Relaxed point defects in Cu2HgIn2S5 (Cm)

Each is one defect in a periodic cell, named by the atoms that it adds and removes. Nearby atoms may have rearranged, and its site needn't be the most stable one. Unless it was free, the lattice is the bulk crystal's, which may come from another functional.

Hg in place of one Cu atom (Cu9Hg6In10S25, charge +1), relaxed in r2SCAN:
50
Lattice="-1.4967 7.9318 5.3896 8.8499 1.983 5.4112 2.9934 3.9659 -10.7792" pbc="T T T"
In 4.039 5.979 -7.466
In 7.785 5.95 -6.44
S 5.522 5.955 -5.453
Cu 1.52 3.952 -5.35
Cu 1.506 7.818 -5.317
S 9.395 5.96 -4.59
Cu 5.172 3.974 -4.325
Cu 5.152 7.936 -4.325
S 2.989 3.983 -3.599
S 2.973 7.926 -3.572
S 3.101 11.881 -3.449
Hg 9.141 8.06 -3.048
S 6.611 3.963 -2.521
S 6.589 7.954 -2.522
S 6.662 11.89 -2.508
In 2.635 1.994 -2.149
In 2.562 5.941 -2.101
In 2.562 9.859 -2.05
S 10.683 11.656 -1.203
S 0.31 5.987 -1.107
S 10.641 7.88 -1.087
S 0.308 9.917 -1.084
In 6.343 5.958 -1.024
In 6.34 9.916 -0.984
S 4.054 1.958 -0.078
S 4.047 5.94 -0.071
Cu 0.023 7.947 0.025
S 4.052 9.908 -0.037
Cu 0.022 4.06 0.054
S 8.141 5.985 0.657
S 8.134 9.917 0.696
Cu 3.673 3.949 1.035
Cu 3.669 7.916 1.071
S 1.496 3.937 1.788
S 1.475 7.923 1.796
Hg 7.626 4.005 2.18
Hg 7.709 7.927 2.283
Hg 7.681 11.808 2.341
S 5.111 3.959 2.845
S 5.133 7.929 2.859
In 1.133 5.927 3.244
S 9.186 4.179 4.169
In 4.857 5.948 4.363
In 4.857 9.911 4.372
S 2.556 5.937 5.309
S 6.645 5.933 6.05
S 6.649 9.933 6.072
Cu 2.252 7.912 6.458
Hg 6.177 7.951 7.571
Hg 7.326 9.909 10.722

Hg in place of one In atom (Cu10Hg6In9S25, charge -1), loosely relaxed in r2SCAN:
50
Lattice="-1.4967 7.9318 5.3896 8.8499 1.983 5.4112 2.9934 3.9659 -10.7792" pbc="T T T"
Cu 3.001 3.97 -10.748
In 4.048 5.966 -7.481
S 1.803 5.933 -6.471
In 7.859 5.969 -6.439
S 5.556 5.943 -5.47
Cu 1.517 3.944 -5.361
Cu 1.517 7.93 -5.36
S 9.618 5.964 -4.704
Cu 5.169 3.965 -4.33
Cu 5.147 7.918 -4.311
S 2.978 3.951 -3.584
S 2.959 7.921 -3.567
S 2.947 11.915 -3.564
Hg 9.233 8.002 -3.123
S 6.621 3.979 -2.527
S 6.624 7.929 -2.522
S 6.622 11.895 -2.54
In 2.559 1.956 -2.124
In 2.548 5.935 -2.113
In 2.542 9.919 -2.121
S 0.316 1.968 -1.123
S 10.636 11.9 -1.074
In 6.36 5.953 -0.999
In 6.353 9.927 -1.026
S 4.048 1.959 -0.102
S 4.043 5.938 -0.091
S 4.041 9.921 -0.104
Cu 0.049 3.951 0.023
Cu 0.017 7.911 0.021
S 8.141 5.951 0.697
S 8.132 9.916 0.677
Cu 3.665 3.941 1.039
Cu 3.654 7.934 1.034
S 1.486 3.967 1.817
S 1.473 7.908 1.8
Hg 7.638 3.958 2.294
Hg 7.637 7.945 2.294
Hg 7.699 11.917 2.253
S 5.123 3.914 2.803
S 5.119 7.99 2.795
In 1.06 5.943 3.313
S 9.156 7.915 4.293
In 4.861 9.891 4.347
S 9.147 11.878 4.3
Hg 4.817 5.962 4.439
S 2.451 5.938 5.356
S 6.714 5.956 6.111
S 6.635 9.926 6.058
Cu 2.138 7.929 6.463
Hg 6.24 7.916 7.634

In in place of one S atom (Cu10Hg5In11S24, charge +1), loosely relaxed in r2SCAN:
50
Lattice="-1.4967 7.9318 5.3896 8.8499 1.983 5.4112 2.9934 3.9659 -10.7792" pbc="T T T"
In 4.115 6.008 -7.531
In 7.814 5.955 -6.455
S 5.533 5.955 -5.462
Cu 1.524 3.952 -5.366
Cu 1.427 7.477 -5.075
S 9.555 5.916 -4.69
Cu 5.168 3.95 -4.37
Cu 5.21 7.938 -4.345
S 2.994 3.958 -3.613
S 3.023 7.951 -3.585
S 2.935 11.902 -3.636
Hg 9.171 8.081 -3.184
S 6.614 3.966 -2.565
S 6.651 7.92 -2.532
S 6.319 11.9 -2.541
In 2.603 1.948 -2.168
In 2.616 5.915 -2.115
In 2.569 9.935 -2.092
S 10.678 7.867 -1.177
S 0.372 5.974 -1.128
S 0.333 9.897 -1.085
In 6.388 5.939 -1.022
In 6.347 9.921 -1.05
In 10.33 11.904 -0.861
S 4.05 1.991 -0.116
S 4.087 5.946 -0.09
S 4.055 9.891 -0.082
Cu 0.124 3.988 0.001
Cu 0.055 7.931 0.029
S 8.16 5.932 0.679
S 8.121 9.952 0.697
Cu 3.681 3.972 1.034
Cu 3.669 7.908 1.044
S 1.519 4.01 1.808
S 1.497 7.883 1.803
Hg 7.699 3.836 2.154
Hg 7.731 7.847 2.304
Hg 7.662 11.9 2.38
S 5.161 3.949 2.815
S 5.166 7.936 2.809
In 1.138 5.955 3.449
S 9.166 4.03 4.204
In 4.986 5.941 4.324
In 4.86 9.905 4.338
S 2.759 5.935 5.37
Cu 8.694 2.45 5.693
S 6.747 6.005 6.03
S 6.653 9.827 6.001
Cu 2.1 7.928 6.301
Hg 5.937 7.91 7.697

In in place of one S atom (Cu10Hg5In11S24, charge +3), loosely relaxed in r2SCAN:
50
Lattice="-1.4967 7.9318 5.3896 8.8499 1.983 5.4112 2.9934 3.9659 -10.7792" pbc="T T T"
In 4.128 5.971 -7.51
S 1.847 5.845 -6.585
In 7.856 5.987 -6.446
S 5.579 5.921 -5.483
Cu 1.533 3.938 -5.346
Cu 1.454 7.425 -5.076
S 9.644 5.848 -4.731
Cu 5.188 7.9 -4.372
Cu 5.17 3.965 -4.344
S 3 3.975 -3.6
S 3.027 7.937 -3.587
S 3.017 11.871 -3.59
Hg 9.162 7.976 -3.122
S 6.621 3.972 -2.555
S 6.637 7.905 -2.589
S 6.577 11.881 -2.519
In 2.621 2.006 -2.115
In 2.588 5.919 -2.096
In 2.57 9.899 -2.072
S 0.329 2.061 -1.182
S 0.334 6.004 -1.102
S 0.337 9.902 -1.072
In 6.353 5.949 -1.027
In 6.358 9.846 -1.037
In 10.116 11.879 -0.697
S 4.076 1.963 -0.065
S 4.064 5.959 -0.069
S 4.078 9.919 -0.076
Cu 0.043 4.017 -0.019
Cu 0.058 7.948 0.056
Cu -0.056 0.474 0.316
S 8.155 5.979 0.648
S 8.168 10.004 0.658
Cu 3.67 3.954 1.014
Cu 3.711 7.941 1.053
S 1.476 3.963 1.755
S 1.515 7.951 1.798
Hg 7.669 4.018 2.233
Hg 7.739 7.821 2.313
Hg 7.645 11.892 2.43
S 5.128 3.974 2.812
S 5.169 7.953 2.85
In 1.153 5.952 3.197
In 4.85 5.951 4.311
In 4.876 9.937 4.358
S 2.54 5.915 5.284
S 6.665 5.895 6.024
S 6.686 9.96 6.073
Cu 2.194 7.889 6.41
Hg 5.9 7.931 7.284

In in place of one S atom (Cu10Hg5In11S24, charge -1), loosely relaxed in r2SCAN:
50
Lattice="-1.4967 7.9318 5.3896 8.8499 1.983 5.4112 2.9934 3.9659 -10.7792" pbc="T T T"
S 4.458 4.101 -8.919
In 4.076 6.112 -7.464
In 7.805 5.925 -6.478
S 5.533 5.967 -5.442
Cu 11.668 6.532 -4.968
S 9.471 6.07 -4.645
Cu 5.112 3.944 -4.386
Cu 5.195 7.97 -4.34
S 2.939 3.946 -3.611
S 3.029 7.85 -3.504
Hg 9.146 8.236 -3.126
S 6.578 3.97 -2.595
S 6.473 11.903 -2.571
S 6.617 7.938 -2.523
In 2.572 1.906 -2.192
In 2.538 9.946 -2.18
In 2.582 5.862 -2.059
S 0.323 5.955 -1.118
S 10.63 7.901 -1.12
In 6.302 9.959 -1.071
In 6.379 5.937 -1.045
In 10.274 11.909 -0.319
S 4.025 1.982 -0.143
S 4.092 5.92 -0.076
S 4.004 9.904 -0.13
Cu 0.049 3.961 0.002
Cu 10.332 5.923 0.02
Cu 0.02 7.969 -0.034
Cu 10.184 9.398 0.474
S 8.122 5.87 0.68
S 7.952 9.799 0.773
Cu 3.636 3.94 1.035
Cu 3.671 7.914 1.01
S 1.504 7.944 1.697
S 1.475 4.017 1.775
Hg 7.654 3.74 2.178
Hg 7.66 11.922 2.236
Hg 7.625 7.736 2.354
S 5.111 3.937 2.806
S 5.08 7.894 2.826
In 0.757 6.043 3.318
S 9.145 4.013 4.189
S 9.148 11.909 4.233
In 4.831 9.902 4.306
In 4.808 5.909 4.364
S 2.578 5.946 5.309
S 6.662 5.998 5.939
S 6.632 9.84 5.929
Cu 2.118 7.933 6.372
Hg 6.424 7.906 7.901

In in place of one S atom (Cu10Hg5In11S24, charge -3), loosely relaxed in r2SCAN:
50
Lattice="-1.4967 7.9318 5.3896 8.8499 1.983 5.4112 2.9934 3.9659 -10.7792" pbc="T T T"
Cu 2.993 4.058 -10.65
S 4.491 4.039 -8.854
In 4.061 5.995 -7.352
In 7.838 5.657 -6.525
S 2.36 9.94 -5.961
S 5.514 6.027 -5.36
Cu 1.485 7.894 -5.249
S 9.621 6.076 -4.635
Cu 5.144 3.988 -4.337
Cu 5.201 7.997 -4.218
S 2.923 4.004 -3.65
S 2.996 7.911 -3.454
Hg 9.114 8.114 -3.165
S 6.63 3.973 -2.552
S 6.623 7.932 -2.431
In 2.436 1.989 -2.284
In 2.574 5.914 -2.067
In 2.589 9.934 -2.028
Hg 9.191 11.803 -1.956
In 6.331 10.31 -1.21
S 0.319 5.886 -1.119
S 10.606 7.969 -1.085
In 6.381 5.948 -1.036
S 3.92 2.049 -0.289
S 4.069 5.897 -0.064
Cu 10.285 5.96 -0.014
S 4.019 9.901 -0.012
S 8.098 5.873 0.725
S 8.096 9.877 0.721
Cu 3.655 7.9 1.034
Cu 3.648 3.922 1.09
S 1.426 3.879 1.744
S 1.425 7.891 1.717
Hg 7.517 3.739 2.174
Hg 7.698 7.924 2.243
Hg 7.792 11.95 2.154
S 5.1 7.937 2.837
S 5.069 4.024 2.893
In 1.156 5.883 3.175
S 9.085 3.912 4.191
In 4.822 9.931 4.326
S 9.138 11.892 4.285
In 4.971 5.962 4.4
S 2.619 5.877 5.197
Cu 8.808 5.853 5.348
Cu 8.78 9.883 5.352
S 6.585 9.798 5.99
S 6.686 6.077 6.094
Cu 1.918 7.929 6.074
In 4.069 8.046 7.374

In in place of one S atom (Cu10Hg5In11S24, charge +2, atomic moments summing to 0.7 μB), relaxed in r2SCAN:
50
Lattice="-1.4967 7.9318 5.3896 8.8499 1.983 5.4112 2.9934 3.9659 -10.7792" pbc="T T T"
In 4.124 5.993 -7.52
S 1.84 5.872 -6.587
In 7.838 5.97 -6.45
S 5.56 5.933 -5.472
Cu 1.532 3.948 -5.361
Cu 1.436 7.469 -5.086
S 9.601 5.882 -4.707
Cu 5.17 3.954 -4.354
Cu 5.194 7.912 -4.353
S 2.997 3.964 -3.605
S 3.019 7.943 -3.587
S 2.963 11.884 -3.605
Hg 9.169 8.021 -3.154
S 6.619 3.969 -2.557
S 6.643 7.916 -2.561
S 6.438 11.891 -2.55
In 2.618 1.972 -2.141
In 2.608 5.916 -2.104
In 2.57 9.911 -2.08
S 0.33 2.049 -1.19
S 0.36 5.988 -1.111
S 0.337 9.899 -1.078
In 6.375 5.945 -1.024
In 6.349 9.887 -1.044
In 10.203 11.887 -0.844
S 4.067 1.98 -0.088
S 4.081 5.954 -0.078
S 4.067 9.902 -0.077
Cu 0.093 4.001 -0.004
Cu 0.074 7.939 0.05
S 8.163 5.958 0.664
S 8.14 9.976 0.68
Cu 3.68 3.967 1.028
Cu 3.688 7.922 1.053
S 1.505 3.994 1.789
S 1.513 7.91 1.814
Hg 7.69 3.935 2.198
Hg 7.741 7.842 2.309
Hg 7.656 11.893 2.406
S 5.149 3.965 2.82
S 5.17 7.948 2.83
In 1.102 5.954 3.337
In 4.908 5.953 4.322
In 4.874 9.921 4.351
S 2.641 5.919 5.328
Cu 8.744 2.43 5.697
S 6.71 5.955 6.028
S 6.682 9.896 6.039
Cu 2.116 7.909 6.345
Hg 5.92 7.926 7.485

In in place of one S atom (Cu10Hg5In11S24, charge -2, atomic moments summing to 0.6 μB), loosely relaxed in r2SCAN:
50
Lattice="-1.4967 7.9318 5.3896 8.8499 1.983 5.4112 2.9934 3.9659 -10.7792" pbc="T T T"
Cu 3.011 4.047 -10.684
In 4.045 5.997 -7.39
In 7.798 5.619 -6.441
S 2.124 9.967 -6.2
S 5.504 6.043 -5.376
S 9.639 5.988 -4.678
Cu 5.151 3.996 -4.347
Cu 5.168 8.007 -4.215
S 2.94 4.031 -3.635
S 2.963 7.944 -3.505
S 2.991 11.962 -3.502
Hg 9.063 7.978 -3.212
S 6.65 4.045 -2.568
S 6.587 8.024 -2.423
In 2.477 2.004 -2.283
Hg 9.075 10.995 -2.17
In 2.572 5.956 -2.076
In 2.585 9.938 -2.033
S 0.333 5.921 -1.085
S 10.594 7.942 -1.112
S 0.303 9.921 -1.076
In 6.374 10.389 -1.099
In 6.373 6.015 -1.025
S 3.968 2.105 -0.277
Cu 0.067 3.896 -0.06
S 4.071 5.923 -0.07
Cu 10.288 5.972 0.031
S 4.021 9.914 -0.022
Cu 10.3 9.878 0.124
S 8.089 5.873 0.734
S 8.089 9.843 0.807
Cu 3.669 7.917 1.035
Cu 3.668 3.967 1.113
S 1.458 7.905 1.738
S 1.452 3.924 1.783
Hg 7.529 3.785 2.232
Hg 7.818 11.922 2.223
Hg 7.693 7.863 2.312
S 5.053 3.977 2.937
S 5.101 7.946 2.85
In 1.131 5.925 3.228
S 9.14 3.923 4.201
In 4.871 9.992 4.278
In 4.944 5.964 4.399
S 2.598 5.946 5.284
Cu 8.777 9.899 5.416
S 6.748 5.952 6.007
S 6.552 9.788 6.044
Cu 1.926 7.993 6.057
In 4.185 8.35 7.293

In in place of one Cu atom (Cu9Hg5In11S25, charge +2), relaxed in r2SCAN:
50
Lattice="-1.4967 7.9318 5.3896 8.8499 1.983 5.4112 2.9934 3.9659 -10.7792" pbc="T T T"
In 4.043 6.024 -7.441
S 1.799 5.915 -6.473
In 7.797 5.948 -6.469
S 5.548 5.938 -5.456
In 11.78 5.937 -5.401
Cu 1.523 3.959 -5.339
Cu 1.512 7.856 -5.317
S 9.436 5.949 -4.596
Cu 5.168 3.969 -4.319
Cu 5.165 7.921 -4.331
S 2.989 3.98 -3.587
S 2.988 7.914 -3.577
S 3.038 11.887 -3.48
Hg 9.131 8.112 -3
S 6.612 3.967 -2.521
S 6.598 7.937 -2.528
S 6.606 11.876 -2.531
In 2.675 1.992 -2.152
In 2.568 5.938 -2.093
In 2.553 9.814 -2.044
S 10.67 11.728 -1.208
S 0.313 5.964 -1.103
S 0.308 9.926 -1.074
In 6.351 5.955 -1.006
In 6.337 9.901 -0.989
S 4.059 1.971 -0.075
S 4.055 5.944 -0.074
S 4.049 9.919 -0.055
Cu 0.045 7.938 0.016
Cu 0.031 4.032 0.054
S 8.154 5.988 0.672
S 8.14 9.912 0.683
Cu 3.676 3.962 1.041
Cu 3.683 7.926 1.059
S 1.498 3.954 1.795
S 1.494 7.933 1.788
Hg 7.592 4.008 2.135
Hg 7.707 7.93 2.294
Hg 7.658 11.722 2.384
S 5.109 3.977 2.855
S 5.134 7.935 2.856
In 1.169 5.952 3.235
S 9.184 4.106 4.18
In 4.861 5.967 4.371
In 4.864 9.91 4.373
S 2.558 5.927 5.307
S 6.66 5.931 6.059
S 6.674 9.934 6.062
Cu 2.199 7.911 6.418
Hg 6.106 7.956 7.521

In in place of one Hg atom (Cu10Hg4In11S25, charge +1), relaxed in r2SCAN:
50
Lattice="-1.4967 7.9318 5.3896 8.8499 1.983 5.4112 2.9934 3.9659 -10.7792" pbc="T T T"
In 4.05 5.929 -7.519
S 1.813 5.939 -6.484
In 7.847 5.987 -6.388
S 5.545 5.922 -5.489
Cu 1.533 3.956 -5.357
Cu 1.51 7.941 -5.394
Cu 1.527 11.881 -5.367
S 9.644 5.954 -4.712
Cu 5.162 3.958 -4.317
Cu 5.145 7.909 -4.35
S 2.977 3.967 -3.572
S 2.959 7.932 -3.607
S 2.987 11.871 -3.589
Hg 9.181 7.855 -3.061
S 6.605 7.918 -2.55
S 6.629 3.957 -2.524
S 6.688 11.898 -2.539
In 2.55 1.998 -2.097
In 2.541 5.955 -2.119
In 2.537 9.896 -2.116
S 10.611 11.894 -1.183
S 0.3 1.98 -1.074
In 6.325 5.942 -1.015
In 6.342 9.872 -1.001
S 4.048 1.987 -0.071
S 4.03 5.959 -0.088
S 4.043 9.923 -0.097
Cu 0.011 3.973 0.048
Cu 0.019 7.922 0.044
S 8.14 5.953 0.656
S 8.14 9.927 0.667
Cu 3.673 3.98 1.059
Cu 3.67 7.947 1.056
S 1.487 3.957 1.81
S 1.484 7.95 1.815
Hg 7.72 4.085 2.313
Hg 7.741 7.947 2.257
Hg 7.715 11.9 2.278
S 5.14 7.94 2.85
S 5.132 3.987 2.862
In 1.09 5.952 3.25
S 9.143 7.927 4.313
S 9.142 11.882 4.32
In 4.825 5.973 4.358
In 4.837 9.913 4.363
S 2.529 5.939 5.307
S 6.614 5.97 6.118
S 6.622 9.904 6.126
Cu 2.184 7.93 6.447
In 6.169 7.938 7.586

In in place of one Hg atom (Cu10Hg4In11S25, charge -1), relaxed in r2SCAN:
50
Lattice="-1.4967 7.9318 5.3896 8.8499 1.983 5.4112 2.9934 3.9659 -10.7792" pbc="T T T"
In 4.056 5.966 -7.492
S 1.826 5.939 -6.465
In 7.829 5.945 -6.408
S 1.853 9.928 -6.433
S 5.522 5.953 -5.452
Cu 1.532 3.954 -5.362
S 9.625 5.919 -4.716
Cu 5.156 3.96 -4.348
Cu 5.162 7.94 -4.331
S 2.973 3.938 -3.579
S 2.957 7.933 -3.601
S 2.963 11.934 -3.581
Hg 9.216 7.899 -3.103
S 6.613 4.023 -2.56
S 6.605 7.93 -2.523
S 6.625 11.861 -2.529
In 2.546 1.966 -2.107
In 2.565 5.947 -2.128
In 2.563 9.927 -2.141
S 0.309 2.008 -1.083
S 0.314 5.951 -1.109
S 0.326 9.906 -1.102
In 6.348 5.96 -1
In 6.325 9.892 -0.994
S 4.051 1.977 -0.093
S 4.045 5.939 -0.075
S 4.019 9.909 -0.073
Cu 0.003 0.032 0.012
Cu 0.016 7.928 0.034
Cu 10.342 9.905 0.019
S 8.149 5.963 0.671
S 8.126 9.912 0.68
Cu 3.654 3.957 1.046
Cu 3.663 7.921 1.043
S 1.469 3.979 1.81
S 1.475 7.91 1.808
Hg 7.682 3.976 2.291
Hg 7.699 7.915 2.284
Hg 7.713 11.891 2.289
S 5.111 3.921 2.811
S 5.124 7.978 2.819
In 1.088 5.945 3.302
In 4.868 5.948 4.309
In 4.858 9.956 4.339
S 2.564 5.955 5.314
Cu 8.837 5.976 5.449
S 6.618 5.95 6.081
S 6.633 9.905 6.067
Cu 2.18 7.938 6.454
In 6.216 7.928 7.654
